Relaxed crystal structures

CaBi2SnO6 (R3), relaxed in HSE06:
{"group": "R3", "cell": {"a": 5.897, "c": 14.992}, "sites": [["Bi", "3a", 0, 0, 0], ["Bi", "3a", 0, 0, 0.5013], ["Ca", "3a", 0, 0, 0.2134], ["Sn", "3a", 0, 0, 0.7046], ["O", "9b", 0.0938, 0.3891, 0.2726], ["O", "9b", 0.0932, 0.7476, 0.7655]]}

Ca3Bi8MgSn4O24 (R3), no spin, relaxed in HSE06:
{"group": "R3", "cell": {"a": 11.713, "c": 14.89}, "sites": [["Bi", "3a", 0, 0, 0], ["Bi", "9b", 0.4979, 0, -0.0079], ["Bi", "3a", 0, 0, 0.4917], ["Bi", "9b", 0.5031, 0.0111, 0.4958], ["Mg", "3a", 0, 0, 0.2114], ["Ca", "9b", 0.5029, 0.0012, 0.2068], ["Sn", "3a", 0, 0, 0.6969], ["Sn", "9b", 0.5014, 0.0025, 0.6999], ["O", "9b", 0.9488, 0.8211, 0.2654], ["O", "9b", 0.4567, 0.8042, 0.2644], ["O", "9b", 0.9541, 0.3091, 0.27], ["O", "9b", 0.4425, 0.3011, 0.2669], ["O", "9b", 0.9531, 0.6265, 0.7594], ["O", "9b", 0.4449, 0.6198, 0.7645], ["O", "9b", 0.9545, 0.1287, 0.7568], ["O", "9b", 0.4517, 0.1241, 0.7629]]}
